Relaxed surfaces of MgCd4Te5 (I-4m2)

Miller indices refer to the conventional cell with roughly a = 4.7 Å, c = 32.9 Å. A slab's termination, or an adsorbate's site, needn't be the most stable one. Unless it was free, the lattice is the bulk crystal's, which may come from another functional.

A (1 1 10) slab (20 Cd, 5 Mg and 25 Te atoms), relaxed in r2SCAN+rVV10:
50
Lattice="6.5085 0 0 0 22.9879 0 0 0 23.6468" pbc="T T F"
Te 4.86 2.271 7.001
Te 4.84 6.893 6.989
Te 4.839 11.501 6.998
Te 4.828 16.098 7.009
Te 4.807 20.713 7.081
Cd 6.142 4.59 7.788
Cd 6.14 9.195 7.797
Cd 6.14 13.801 7.814
Cd 6.122 18.401 7.819
Mg 6.151 22.981 7.777
Cd 3.432 2.275 9.414
Cd 3.437 6.889 9.418
Cd 3.427 11.499 9.42
Cd 3.431 16.108 9.44
Mg 3.38 20.682 9.45
Te 1.784 4.584 9.536
Te 1.779 9.191 9.544
Te 1.762 22.961 9.507
Te 1.774 13.803 9.567
Te 1.758 18.407 9.582
Te 4.971 2.281 11.822
Cd 0.128 4.581 11.817
Te 4.98 6.887 11.823
Cd 0.128 9.193 11.83
Te 4.971 11.493 11.825
Cd 0.111 13.803 11.845
Mg 0.114 18.381 11.823
Te 4.964 20.645 11.79
Cd 0.111 22.959 11.802
Te 4.964 16.118 11.857
Te 1.779 4.583 14.102
Te 1.784 9.19 14.111
Te 1.762 13.801 14.14
Te 1.758 18.356 14.065
Te 1.774 22.959 14.08
Cd 3.427 2.276 14.227
Cd 3.437 6.885 14.228
Cd 3.432 11.5 14.233
Mg 3.38 16.08 14.197
Cd 3.431 20.654 14.207
Cd 6.14 4.579 15.85
Cd 6.122 18.361 15.828
Cd 6.14 22.961 15.833
Cd 6.142 9.184 15.859
Mg 6.151 13.781 15.87
Te 4.839 2.273 16.649
Te 4.86 11.503 16.646
Te 4.807 16.049 16.565
Te 4.828 20.664 16.638
Te 4.84 6.881 16.657

A (100) slab (20 Cd, 5 Mg and 25 Te atoms), relaxed in r2SCAN+rVV10:
50
Lattice="4.6022 0 0 0 32.477 0 0 0 23.5844" pbc="T T F"
Te 0 4.908 6.967
Te 0 11.452 6.973
Te 0 17.848 6.966
Te 0 24.396 6.966
Te 0 30.94 7.03
Mg 2.301 16.592 7.709
Cd 2.301 3.602 7.773
Cd 2.301 10.142 7.772
Cd 2.301 23.085 7.763
Cd 2.301 29.619 7.798
Cd 0 6.328 9.384
Cd 0 12.861 9.4
Cd 0 19.272 9.382
Cd 0 25.795 9.395
Mg 0 32.337 9.418
Te 2.301 1.451 9.517
Te 2.301 7.987 9.509
Te 2.301 14.528 9.515
Te 2.301 20.932 9.504
Te 2.301 27.455 9.524
Cd 2.301 3.125 11.792
Te 0 4.788 11.792
Cd 2.301 9.643 11.792
Te 0 11.303 11.792
Mg 2.301 16.121 11.792
Te 0 17.722 11.792
Cd 2.301 22.579 11.792
Te 0 24.242 11.792
Cd 2.301 29.13 11.792
Te 0 30.811 11.792
Te 2.301 1.451 14.067
Te 2.301 7.987 14.075
Te 2.301 14.528 14.069
Te 2.301 20.932 14.08
Te 2.301 27.455 14.061
Cd 0 6.328 14.201
Cd 0 12.861 14.185
Cd 0 19.272 14.202
Cd 0 25.795 14.19
Mg 0 32.337 14.167
Cd 2.301 3.602 15.811
Cd 2.301 10.142 15.813
Cd 2.301 23.085 15.821
Cd 2.301 29.619 15.787
Mg 2.301 16.592 15.875
Te 0 4.908 16.618
Te 0 11.452 16.612
Te 0 17.848 16.618
Te 0 24.396 16.619
Te 0 30.94 16.555

A (001) slab (8 Cd, 2 Mg and 10 Te atoms), relaxed in r2SCAN+rVV10 with the first 10 atoms held:
20
Lattice="6.5085 0 0 0 6.5085 0 0 0 30.6185" pbc="T T F"
Te 4.881 1.627 12.091
Te 1.627 4.881 12.091
Cd 0 0 13.726
Cd 3.254 3.254 13.726
Te 1.627 1.627 15.37
Te 4.881 4.881 15.37
Mg 3.254 0 16.943
Mg 0 3.254 16.943
Te 4.881 1.627 18.516
Te 1.627 4.881 18.516
Cd 0 0 8.689
Te 1.861 1.861 8.75
Te 4.647 4.647 8.75
Cd 3.254 0 10.433
Cd 0 3.254 10.433
Cd 0 0 20.185
Cd 3.254 3.254 20.185
Te 1.861 1.394 21.869
Cd 0 3.254 21.939
Te 4.648 5.115 21.869

A (101) slab (12 Cd, 3 Mg and 15 Te atoms), relaxed in r2SCAN+rVV10 with the first 10 atoms held:
30
Lattice="4.6022 0 0 -2.3011 16.4007 0 0 0 27.3625" pbc="T T F"
Cd 2.301 8.688 11.747
Te 0 10.305 11.976
Mg 2.301 15.109 12.657
Te 2.301 0.266 12.877
Cd 0 5.13 13.567
Te 2.301 6.748 13.796
Cd 0 11.601 14.484
Te 2.301 13.229 14.714
Cd 2.301 1.571 15.386
Te 0 3.19 15.616
Te 0.003 11.256 7.229
Cd 2.304 9.904 7.841
Te 2.304 1.069 8.038
Mg 2.304 16.123 8.618
Te 2.302 7.414 9.11
Cd 0.001 5.971 9.678
Cd 0.002 12.225 9.905
Te 2.303 13.86 10.162
Cd 2.303 2.029 10.677
Te 0.002 3.677 11.093
Te -0.003 9.554 16.391
Cd 2.298 7.87 16.491
Mg 2.301 14.395 17.314
Te 0 15.959 17.349
Cd 0.001 4.588 18.213
Cd -0.002 11.423 18.442
Te 2.302 6.152 18.59
Cd 2.301 1.527 19.347
Te 2.299 12.605 19.41
Te 0 2.653 20.307
